Relaxed crystal structures

MnPdTeO6 (P-31c), relaxed in HSE06:
{"group": "P-31c", "cell": {"a": 5.095, "c": 9.327}, "sites": [["Mn", "2b", 0, 0, 0], ["Pd", "2c", "1/3", "2/3", 0.25], ["Te", "2d", "2/3", "1/3", 0.25], ["O", "12i", 0.0077, 0.3598, 0.637]]}

Mg5Mn2O8 (Immm), relaxed in HSE06:
{"group": "Immm", "cell": {"a": 6.001, "b": 5.934, "c": 8.429}, "sites": [["Mn", "2a", 0, 0, 0], ["Mn", "2b", 0, 0.5, 0.5], ["Mg", "2d", 0.5, 0, 0.5], ["Mg", "8k", 0.25, 0.25, 0.25], ["O", "4j", 0.5, 0, 0.2547], ["O", "4i", 0, 0, 0.2265], ["O", "8n", 0.2207, 0.2302, 0]]}

Mn2Ti3O8 (P4332), relaxed in HSE06:
{"group": "P4_332", "cell": {"a": 8.529}, "sites": [["Mn", "8c", 0.0012, 0.0012, 0.0012], ["Ti", "12d", 0.125, 0.3728, 0.8772], ["O", "8c", 0.3876, 0.3876, 0.3876], ["O", "24e", 0.0927, 0.1448, 0.3958]]}

Zn2Mn3O8 (P4332), relaxed in HSE06:
{"group": "P4_332", "cell": {"a": 8.179}, "sites": [["Zn", "8c", 0.0069, 0.0069, 0.0069], ["Mn", "12d", 0.125, 0.3783, 0.8717], ["O", "8c", 0.3847, 0.3847, 0.3847], ["O", "24e", 0.0935, 0.1391, 0.3956]]}

Mn3V2O8 (P4332), relaxed in HSE06:
{"group": "P4_332", "cell": {"a": 8.523}, "sites": [["V", "8c", -0.0115, -0.0115, -0.0115], ["Mn", "12d", 0.125, 0.3564, 0.8936], ["O", "8c", 0.3805, 0.3805, 0.3805], ["O", "24e", 0.1378, 0.1516, 0.3729]]}

Mn7O8 (Fm-3m), relaxed in HSE06:
{"group": "Fm-3m", "cell": {"a": 8.766}, "sites": [["Mn", "4a", 0, 0, 0], ["Mn", "24d", 0, 0.25, 0.25], ["O", "8c", 0.25, 0.25, 0.25], ["O", "24e", 0.2184, 0, 0]]}

Mn3Al2Si3O12 (Ia-3d), relaxed in HSE06:
{"group": "Ia-3d", "cell": {"a": 11.613}, "sites": [["Mn", "24c", 0.125, 0, 0.25], ["Al", "16a", 0, 0, 0], ["Si", "24d", 0.375, 0, 0.25], ["O", "96h", 0.0349, 0.0473, 0.6523]]}

Mn3(PO4)2 (P21/c), relaxed in HSE06:
{"group": "P2_1/c", "cell": {"a": 6.191, "b": 4.895, "c": 10.609, "beta": 89.73}, "sites": [["Mn", "2a", 0, 0, 0], ["Mn", "4e", 0.2674, 0.9871, 0.2841], ["P", "4e", 0.2365, 0.4316, 0.1022], ["O", "4e", 0.2178, 0.7424, 0.1091], ["O", "4e", 0.2469, 0.1741, 0.4659], ["O", "4e", 0.034, 0.2834, 0.1601], ["O", "4e", 0.4245, 0.3257, 0.1824]]}

Mn3(AsO4)2 (P4332), relaxed in HSE06:
{"group": "P4_332", "cell": {"a": 8.51}, "sites": [["As", "8c", -0.0129, -0.0129, -0.0129], ["Mn", "12d", 0.125, 0.3509, 0.8991], ["O", "8c", 0.3793, 0.3793, 0.3793], ["O", "24e", 0.1434, 0.1492, 0.3736]]}

NiMnO3 (R-3), relaxed in HSE06:
{"group": "R-3", "cell": {"a": 4.884, "c": 13.619}, "sites": [["Ni", "6c", 0, 0, 0.3558], ["Mn", "6c", 0, 0, 0.1571], ["O", "18f", 0.3153, 0.0203, 0.2438]]}

MgMnO3 (C2/m), relaxed in HSE06:
{"group": "C2/m", "cell": {"a": 25.516, "b": 5.76, "c": 5.833, "beta": 104.14}, "sites": [["Mg", "2a", 0, 0, 0], ["Mg", "2c", 0, 0, 0.5], ["Mg", "4i", 0.13, 0, 0.8779], ["Mg", "4i", 0.206, 0, 0.4695], ["Mg", "4i", 0.5383, 0, 0.8007], ["Mn", "8j", 0.085, 0.2518, 0.337], ["Mn", "4i", 0.6671, 0, 0.672], ["Mn", "4e", 0.25, 0.25, 0], ["O", "8j", 0.0093, 0.2373, 0.2607], ["O", "4i", 0.0828, 0, 0.5557], ["O", "4i", 0.0861, 0, 0.1233], ["O", "4i", 0.5891, 0, 0.5741], ["O", "4i", 0.5819, 0, 0.1296], ["O", "8j", 0.1596, 0.2693, 0.4411], ["O", "8j", 0.1751, 0.2711, 0.9031], ["O", "4i", 0.7467, 0, 0.7691], ["O", "4i", 0.7517, 0, 0.2063]]}

Mg2Mn3O8 (P4332), relaxed in HSE06:
{"group": "P4_332", "cell": {"a": 8.204}, "sites": [["Mg", "8c", 0.0054, 0.0054, 0.0054], ["Mn", "12d", 0.125, 0.3798, 0.8702], ["O", "8c", 0.3837, 0.3837, 0.3837], ["O", "24e", 0.091, 0.1422, 0.3959]]}

MgMnO3 (R3c), relaxed in HSE06:
{"group": "R3c", "cell": {"a": 4.962, "c": 13.122}, "sites": [["Mg", "6a", 0, 0, 0.29], ["Mn", "6a", 0, 0, 0.0004], ["O", "18b", 0.0532, 0.3461, 0.0709]]}
